Relaxed surfaces of Cu2SiSeS2 (Imm2)

Miller indices refer to the conventional cell with roughly a = 3.8 Å, b = 11.1 Å, c = 5.4 Å. A slab's termination, or an adsorbate's site, needn't be the most stable one. Unless it was free, the lattice is the bulk crystal's, which may come from another functional.

A (100) slab (12 Cu, 12 S, 6 Se and 6 Si atoms), relaxed in r2SCAN:
36
Lattice="5.3705 0 0 0 11.0562 0 0 0 23.5033" pbc="T T F"
S 1.393 1.766 6.797
S 1.393 9.29 6.797
Se 1.528 5.528 7.004
Cu 0.394 3.551 7.698
Cu 0.394 7.505 7.698
Si 0.878 0 7.76
Cu 2.352 1.853 8.833
Si 2.868 5.528 8.783
Cu 2.352 9.203 8.833
S 3.924 3.66 8.91
S 3.924 7.396 8.91
Se 4.295 0 9.032
Cu 5.337 3.558 10.687
Se 1.477 5.528 10.739
Cu 5.337 7.499 10.687
Si 0.253 0 10.944
S 1.412 1.781 10.89
S 1.412 9.275 10.89
S 4.097 3.747 12.614
Si 2.938 5.528 12.559
S 4.097 7.309 12.614
Se 4.162 0 12.764
Cu 2.652 1.97 12.816
Cu 2.652 9.086 12.816
Se 1.609 5.528 14.471
S 1.239 1.868 14.593
S 1.239 9.188 14.593
Si 0.183 0 14.72
Cu 5.038 3.675 14.67
Cu 5.038 7.381 14.67
Si 3.564 5.528 15.743
Cu 3.08 1.977 15.805
Cu 3.08 9.08 15.805
Se 4.214 0 16.499
S 4.078 3.762 16.706
S 4.078 7.294 16.706

A (010) slab (6 Cu, 6 S, 3 Se and 3 Si atoms), relaxed in r2SCAN:
18
Lattice="3.7453 0 0 0 5.3705 0 0 0 29.0617" pbc="T T F"
S 1.873 4.073 7.141
Cu 0 5.115 7.665
Se 0 1.616 9.048
Si 1.873 3.083 8.976
S 1.873 4.13 10.815
Cu 0 0.026 10.927
Cu 1.873 2.705 12.596
S 0 1.437 12.729
Si 0 0.344 14.531
Se 1.873 4.242 14.531
S 0 1.437 16.333
Cu 1.873 2.705 16.465
Cu 0 0.026 18.134
S 1.873 4.13 18.246
Se 0 1.616 20.013
Si 1.873 3.083 20.086
Cu 0 5.115 21.397
S 1.873 4.073 21.921

A (011) slab (12 Cu, 12 S, 6 Se and 6 Si atoms), relaxed in r2SCAN with the first 16 atoms held:
36
Lattice="6.4247 0 0 -2.1833 7.1654 0 0 0 28.6323" pbc="T T F"
Cu 5.338 1.627 11.901
Cu 4.246 5.209 11.901
Se 1.217 2.329 12.436
Se 0.126 5.911 12.436
Si 2.38 0.725 13.763
Si 1.288 4.308 13.763
S 4.387 1.337 13.955
S 3.296 4.919 13.955
Cu 4.484 3.324 15.043
Cu 3.392 6.907 15.043
S 1.283 0.391 15.531
S 0.191 3.974 15.531
Cu 1.158 2.31 16.732
Cu 0.066 5.893 16.732
Se 3.462 3.013 17.267
Se 2.37 6.595 17.267
Se 5.582 1.691 7.484
Se 4.35 5.237 7.558
Cu 3.526 1.042 8.097
Si -0.901 3.707 8.887
Si -2.129 7.121 8.88
S 1.105 4.244 8.992
S 1.978 0.624 9.458
Cu 1.167 6.141 10.145
Cu 2.274 2.758 10.179
S 4.423 3.3 10.672
S 3.234 6.862 10.7
Si 4.572 1.409 18.619
Si 3.483 4.961 18.617
S 0.164 2.008 18.811
S -0.923 5.592 18.808
Cu 1.616 0.483 19.491
Cu 0.524 4.086 19.491
S 3.479 1.302 20.432
S 2.527 4.442 20.435
Cu 1.901 6.451 20.599

A (121) slab (10 Cu, 10 S, 5 Se and 5 Si atoms), relaxed in r2SCAN with the first 10 atoms held:
30
Lattice="6.4247 0 0 1.153 6.4452 0 0 0 26.7969" pbc="T T F"
S 6.295 1.022 11.508
Cu 2.002 1.819 11.671
S 2.099 3.949 12.441
Si 4.107 4.499 12.772
Se 3.024 0.358 13.377
Cu 5.328 1.224 13.549
S 5.203 3.394 14.193
Cu 0.911 4.19 14.356
S 7.432 6.321 15.126
Si 1.862 0.425 15.457
S 5.762 5.41 6.892
Se 6.278 2.065 8.019
Si 7.127 6.18 8.185
S 2.451 5.083 8.669
Cu 1.914 2.946 8.815
Cu 4.678 5.967 8.76
S 3.253 1.496 9.806
Si 5.239 2.186 10.1
Cu 1.259 5.351 10.624
Se 5.311 4.427 10.719
Se 1.904 2.711 16.058
Cu 4.183 3.575 16.232
S 4.137 5.753 16.851
Cu 6.365 6.4 17.176
S 5.26 2.199 17.676
Si 0.792 2.883 18.239
Cu 2.659 6.193 18.463
Cu 3.613 2.067 19.007
Se 7.142 4.999 18.961
S 1.646 1.625 19.708
